Relaxed structures from a DFT study of EtOH adsorbed on Si(100)-(2×1), with one NH2 and one H on each dimer, and every NH2 on the same side of the row

They can include metastable forms and reference structures, such as a clean host or a free molecule. Learned potentials proposed many of the starting structures, and made any amorphous part.

A slab (C2H34N4OSi56), relaxed in r2SCAN+rVV10 with the first 32 atoms held:
97
Lattice="10.8715 0 0 0 10.8715 0 0 0 32" pbc="T T F"
H 0.806 0.806 5.006
H 6.239 0.804 5
H 1.912 1.912 5.006
H 7.35 1.914 5
H 3.524 3.524 5.006
H 8.957 3.522 5
H 4.63 4.63 5.006
H 10.068 4.632 5
H 0.804 6.239 5
H 6.242 6.242 5.006
H 7.348 7.348 5.006
H 1.914 7.35 5
H 3.522 8.957 5
H 8.959 8.959 5.006
H 4.632 10.068 5
H 10.066 10.066 5.006
Si 0 0 5.928
Si 5.436 0 5.928
Si 2.718 2.718 5.928
Si 8.154 2.718 5.928
Si 0 5.436 5.928
Si 5.436 5.436 5.928
Si 2.718 8.154 5.928
Si 8.154 8.154 5.928
Si 4.077 1.359 7.287
Si 9.513 1.359 7.287
Si 1.359 4.077 7.287
Si 6.795 4.077 7.287
Si 4.077 6.795 7.287
Si 9.513 6.795 7.287
Si 1.359 9.513 7.287
Si 6.795 9.513 7.287
Si 8.131 0.025 8.644
Si 5.46 2.699 8.645
Si 10.846 2.741 8.642
Si 8.171 5.414 8.644
Si 2.698 5.46 8.645
Si 0.026 8.133 8.644
Si 5.412 8.175 8.645
Si 2.741 10.844 8.642
Si 1.355 1.352 9.911
Si 4.085 4.085 9.924
Si 6.789 6.793 9.927
Si 9.515 9.516 9.917
Si 6.794 1.361 10.083
Si 9.506 4.076 10.079
Si 1.367 6.8 10.082
Si 4.075 9.508 10.085
Si 0.002 0 11.241
Si 2.727 2.704 11.214
Si 8.16 8.152 11.228
Si 5.435 5.441 11.266
Si 8.156 2.714 11.488
Si 0.002 5.437 11.462
Si 2.73 8.145 11.499
Si 5.442 10.861 11.476
Si 9.6 1.294 12.737
Si 4.008 1.427 12.712
Si 1.441 4 12.682
Si 6.729 4.148 12.745
Si 9.447 6.865 12.712
Si 6.887 9.442 12.718
Si 1.287 9.584 12.73
Si 4.175 6.74 12.78
Si 2.212 0.513 13.935
Si 4.921 3.217 13.938
Si 3.208 4.924 13.939
Si 7.669 5.942 13.948
Si 10.358 8.66 13.935
Si 0.527 2.244 13.958
Si 5.997 7.678 14.009
Si 8.664 10.387 13.97
H 2.593 0.146 15.338
H 5.269 2.799 15.332
H 8.103 5.578 15.33
H 10.737 8.274 15.333
N 0.248 2.787 15.601
N 2.76 5.321 15.605
N 8.325 10.866 15.61
H 7.869 0.89 15.728
H 10.489 3.575 15.69
H 2.293 6.215 15.708
N 5.795 8.182 15.655
H 5.175 8.959 15.838
H 2.166 4.61 16.025
H 7.838 10.172 16.167
H 10.82 2.069 16.25
H 5.642 7.427 16.322
H 4.373 5.448 16.442
O 5.31 5.491 16.747
H 7.245 3.661 16.84
H 4.867 3.636 17.55
C 6.953 4.104 17.795
C 5.497 4.51 17.759
H 7.586 4.975 17.971
H 7.131 3.378 18.591
H 5.192 4.909 18.735

A slab (C2H34N4OSi56), relaxed in r2SCAN+rVV10 with the first 32 atoms held:
97
Lattice="10.8715 0 0 0 10.8715 0 0 0 32" pbc="T T F"
H 0.806 0.806 5.006
H 6.239 0.804 5
H 1.912 1.912 5.006
H 7.35 1.914 5
H 3.524 3.524 5.006
H 8.957 3.522 5
H 4.63 4.63 5.006
H 10.068 4.632 5
H 0.804 6.239 5
H 6.242 6.242 5.006
H 7.348 7.348 5.006
H 1.914 7.35 5
H 3.522 8.957 5
H 8.959 8.959 5.006
H 4.632 10.068 5
H 10.066 10.066 5.006
Si 0 0 5.928
Si 5.436 0 5.928
Si 2.718 2.718 5.928
Si 8.154 2.718 5.928
Si 0 5.436 5.928
Si 5.436 5.436 5.928
Si 2.718 8.154 5.928
Si 8.154 8.154 5.928
Si 4.077 1.359 7.287
Si 9.513 1.359 7.287
Si 1.359 4.077 7.287
Si 6.795 4.077 7.287
Si 4.077 6.795 7.287
Si 9.513 6.795 7.287
Si 1.359 9.513 7.287
Si 6.795 9.513 7.287
Si 8.132 0.024 8.644
Si 5.46 2.7 8.645
Si 10.847 2.741 8.642
Si 8.171 5.414 8.644
Si 2.697 5.46 8.645
Si 0.027 8.132 8.643
Si 5.413 8.175 8.645
Si 2.741 10.844 8.642
Si 1.355 1.353 9.911
Si 4.084 4.086 9.925
Si 6.79 6.792 9.926
Si 9.517 9.514 9.917
Si 6.796 1.363 10.082
Si 9.508 4.077 10.079
Si 1.365 6.799 10.085
Si 4.074 9.507 10.083
Si 0.003 -0.001 11.242
Si 2.725 2.705 11.215
Si 8.164 8.147 11.228
Si 5.434 5.443 11.265
Si 8.159 2.715 11.487
Si 0.001 5.435 11.469
Si 2.729 8.144 11.498
Si 5.444 10.861 11.47
Si 9.602 1.295 12.738
Si 4.007 1.421 12.707
Si 1.445 4.002 12.689
Si 6.731 4.15 12.74
Si 9.445 6.863 12.723
Si 6.891 9.445 12.706
Si 1.286 9.582 12.729
Si 4.175 6.743 12.781
Si 2.214 0.509 13.934
Si 4.922 3.212 13.923
Si 3.218 4.925 13.944
Si 10.357 8.661 13.939
Si 0.532 2.24 13.96
Si 7.655 5.948 13.954
Si 5.99 7.697 14.006
Si 8.663 10.388 13.968
H 2.599 0.143 15.336
H 5.271 2.809 15.322
H 8.064 5.571 15.344
H 10.738 8.279 15.337
N 0.259 2.774 15.605
N 2.798 5.298 15.617
N 5.791 8.241 15.636
N 8.316 10.863 15.607
H 7.864 0.889 15.726
H 10.501 3.562 15.703
H 2.383 6.213 15.76
H 5.212 9.055 15.792
H 2.182 4.606 16.036
H 7.825 10.169 16.16
H 10.839 2.053 16.255
H 5.603 7.517 16.328
H 4.394 5.449 16.596
H 6.423 4.083 16.889
O 5.209 5.757 17.054
H 4.205 3.303 17.739
C 5.881 4.659 17.653
H 6.628 5.092 18.323
C 4.936 3.752 18.415
H 5.485 2.942 18.899
H 4.397 4.312 19.182

A slab (C2H34N4OSi56), relaxed in r2SCAN+rVV10 with the first 32 atoms held:
97
Lattice="10.8715 0 0 0 10.8715 0 0 0 32" pbc="T T F"
H 0.806 0.806 5.006
H 6.239 0.804 5
H 1.912 1.912 5.006
H 7.35 1.914 5
H 3.524 3.524 5.006
H 8.957 3.522 5
H 4.63 4.63 5.006
H 10.068 4.632 5
H 0.804 6.239 5
H 6.242 6.242 5.006
H 7.348 7.348 5.006
H 1.914 7.35 5
H 3.522 8.957 5
H 8.959 8.959 5.006
H 4.632 10.068 5
H 10.066 10.066 5.006
Si 0 0 5.928
Si 5.436 0 5.928
Si 2.718 2.718 5.928
Si 8.154 2.718 5.928
Si 0 5.436 5.928
Si 5.436 5.436 5.928
Si 2.718 8.154 5.928
Si 8.154 8.154 5.928
Si 4.077 1.359 7.287
Si 9.513 1.359 7.287
Si 1.359 4.077 7.287
Si 6.795 4.077 7.287
Si 4.077 6.795 7.287
Si 9.513 6.795 7.287
Si 1.359 9.513 7.287
Si 6.795 9.513 7.287
Si 8.131 0.022 8.643
Si 5.457 2.696 8.643
Si 10.85 2.743 8.643
Si 8.178 5.414 8.644
Si 2.694 5.458 8.643
Si 0.022 8.13 8.644
Si 5.414 8.177 8.644
Si 2.74 10.85 8.643
Si 1.361 1.364 9.919
Si 4.073 4.076 9.92
Si 6.795 6.795 9.921
Si 9.513 9.513 9.921
Si 6.795 1.359 10.079
Si 9.516 4.08 10.083
Si 1.357 6.792 10.082
Si 4.076 9.512 10.08
Si 0.006 0.001 11.232
Si 2.718 2.719 11.246
Si 5.433 5.435 11.234
Si 8.155 8.153 11.242
Si 8.164 2.711 11.474
Si 0.012 5.426 11.492
Si 2.724 8.143 11.476
Si 5.441 10.867 11.477
Si 9.61 1.299 12.723
Si 4.006 1.423 12.723
Si 6.728 4.143 12.71
Si 4.158 6.724 12.73
Si 9.448 6.867 12.73
Si 6.882 9.452 12.73
Si 1.298 9.586 12.711
Si 1.452 4.008 12.752
Si 2.208 0.504 13.935
Si 4.94 3.219 13.928
Si 7.626 5.948 13.92
Si 10.367 8.684 13.926
Si 0.512 2.234 13.992
Si 3.253 4.942 13.99
Si 5.94 7.678 13.964
Si 8.672 10.401 13.962
H 2.594 0.112 15.328
H 5.324 2.844 15.329
H 7.978 5.556 15.325
H 10.756 8.332 15.326
N 8.371 0.026 15.609
N 0.159 2.706 15.61
H 10.157 6.035 15.556
N 5.611 8.152 15.611
H 7.842 0.882 15.721
N 2.978 5.376 15.658
H 5.183 9.063 15.722
H 0.036 3.69 15.83
H 2.132 5.911 15.833
H 5.075 7.478 16.148
H 10.461 2.102 16.184
H 7.984 10.191 16.223
H 2.954 4.58 16.286
O 10.72 5.666 16.251
H 8.701 7.359 17.044
H 9.137 4.92 17.372
C 9.952 5.651 17.46
C 9.4 7.016 17.811
H 10.204 7.748 17.898
H 10.638 5.294 18.23
H 8.86 6.974 18.758
